Relaxed structures: SrO3

Films of SrO3 were cut with (010) or (100) faces. Each has the bulk's composition, and bare surfaces. The in-plane lattice was held at the bulk's, and all atoms relaxed.

SrO3 (Aea2), relaxed in r2SCAN+SOC:
{"group": "Aea2", "cell": {"a": 5.866, "b": 6.529, "c": 5.952}, "sites": [["O", "4a", 0, 0, 0.4734], ["O", "8b", 0.12, 0.1431, 0.6173], ["Sr", "4a", 0, 0, 0.0005]]}

The (010) surface of SrO3 (Aea2), 12.9 Å film, relaxed in HSE06:
32
Lattice="5.9573 0 0 0 6.0525 0 0 0 24.5352" pbc="T T F"
O 5.193 0.755 6.684
O 2.215 2.271 6.684
O 3.077 3.113 7.429
O 0.099 5.965 7.429
Sr 2.955 0.041 7.511
Sr 5.933 2.985 7.511
O 2.264 3.836 8.368
O 5.243 5.243 8.368
O 2.338 0.764 9.806
O 5.317 2.262 9.806
O 3.169 0.009 10.684
O 0.191 3.017 10.684
Sr 3.003 3.05 10.658
Sr 0.024 6.028 10.658
O 5.302 3.763 11.552
O 2.323 5.316 11.552
O 5.302 0.737 12.983
O 2.323 2.29 12.983
Sr 3.003 0.024 13.878
Sr 0.024 3.002 13.878
O 3.169 3.035 13.852
O 0.191 6.043 13.852
O 2.338 3.791 14.729
O 5.317 5.288 14.729
O 2.264 0.81 16.167
O 5.243 2.217 16.167
Sr 2.955 3.068 17.024
Sr 5.933 6.011 17.024
O 3.077 0.087 17.106
O 0.099 2.939 17.106
O 5.193 3.782 17.851
O 2.215 5.297 17.851

The (010) surface of SrO3 (Aea2), 12.9 Å film, relaxed in PBEsol:
32
Lattice="5.9276 0 0 0 5.864 0 0 0 24.5352" pbc="T T F"
O 5.167 0.701 6.573
O 2.203 2.231 6.573
O 3.064 3.008 7.403
O 0.1 5.788 7.403
Sr 2.94 0.035 7.465
Sr 5.904 2.897 7.465
O 2.22 3.706 8.384
O 5.184 5.09 8.384
O 2.323 0.731 9.743
O 5.287 2.201 9.743
Sr 3.009 2.957 10.642
Sr 0.045 5.839 10.642
O 3.169 0.008 10.67
O 0.205 2.924 10.67
O 5.274 3.632 11.586
O 2.31 5.164 11.586
O 5.274 0.7 12.949
O 2.31 2.232 12.949
Sr 3.009 0.025 13.893
Sr 0.045 2.907 13.893
O 3.169 2.94 13.865
O 0.205 5.856 13.865
O 2.323 3.663 14.792
O 5.287 5.133 14.792
O 2.22 0.774 16.151
O 5.184 2.158 16.151
O 3.064 0.076 17.132
O 0.1 2.856 17.132
Sr 2.94 2.967 17.07
Sr 5.904 5.829 17.07
O 5.167 3.633 17.962
O 2.203 5.163 17.962

The (010) surface of SrO3 (Aea2), 12.9 Å film, relaxed in r2SCAN:
32
Lattice="5.9517 0 0 0 5.8676 0 0 0 24.5352" pbc="T T F"
O 5.198 0.687 6.506
O 2.222 2.246 6.506
Sr 2.95 0.033 7.408
Sr 5.926 2.901 7.408
O 3.085 2.998 7.373
O 0.109 5.803 7.373
O 2.233 3.695 8.346
O 5.209 5.107 8.346
O 2.327 0.72 9.71
O 5.303 2.214 9.71
Sr 3.013 2.955 10.628
Sr 0.037 5.846 10.628
O 3.177 0.012 10.65
O 0.202 2.922 10.65
O 5.292 3.623 11.578
O 2.316 5.178 11.578
O 5.292 0.69 12.957
O 2.316 2.244 12.957
Sr 3.013 0.021 13.907
Sr 0.037 2.912 13.907
O 3.177 2.945 13.885
O 0.202 5.856 13.885
O 2.327 3.654 14.826
O 5.303 5.148 14.826
O 2.233 0.761 16.189
O 5.209 2.173 16.189
Sr 2.95 2.967 17.127
Sr 5.926 5.835 17.127
O 3.085 0.064 17.162
O 0.109 2.87 17.162
O 5.198 3.621 18.029
O 2.222 5.18 18.029

The (010) surface of SrO3 (Aea2), 12.9 Å film, relaxed in r2SCAN+SOC:
32
Lattice="5.9524 0 0 0 5.8673 0 0 0 24.5352" pbc="T T F"
O 5.198 0.687 6.509
O 2.221 2.246 6.509
Sr 2.949 0.033 7.409
Sr 5.926 2.901 7.409
O 3.084 3 7.375
O 0.108 5.801 7.375
O 2.231 3.696 8.348
O 5.207 5.105 8.348
O 2.329 0.72 9.711
O 5.305 2.214 9.711
Sr 3.015 2.955 10.628
Sr 0.038 5.846 10.628
O 3.179 0.011 10.651
O 0.203 2.923 10.651
O 5.293 3.624 11.578
O 2.317 5.177 11.578
O 5.293 0.69 12.957
O 2.317 2.243 12.957
Sr 3.015 0.022 13.907
Sr 0.038 2.912 13.907
O 3.179 2.944 13.884
O 0.203 5.857 13.884
O 2.329 3.653 14.824
O 5.305 5.148 14.824
O 2.231 0.762 16.187
O 5.207 2.172 16.187
Sr 2.949 2.967 17.126
Sr 5.926 5.834 17.126
O 3.084 0.067 17.161
O 0.108 2.867 17.161
O 5.198 3.621 18.026
O 2.221 5.18 18.026

The (100) surface of SrO3 (Aea2), 11.7 Å film, relaxed in r2SCAN+SOC:
16
Lattice="4.4168 -0.0134 0 -0.3927 4.3994 0 0 0 23.2287" pbc="T T F"
O 2.219 1.007 6.603
Sr 4.397 0.015 7.272
O 2.125 2.27 7.282
O 0.806 2.329 7.917
O 3.286 0.119 9.462
Sr 2.012 2.204 10.129
O 0.134 0.117 10.172
O -0.168 3.254 10.875
O 2.237 1.048 12.354
Sr 0 0.011 13.1
O 2.146 2.31 13.056
O 0.881 2.326 13.767
O 3.21 0.123 15.312
O 0.113 0.077 15.947
Sr 1.992 2.221 15.956
O -0.185 3.213 16.626
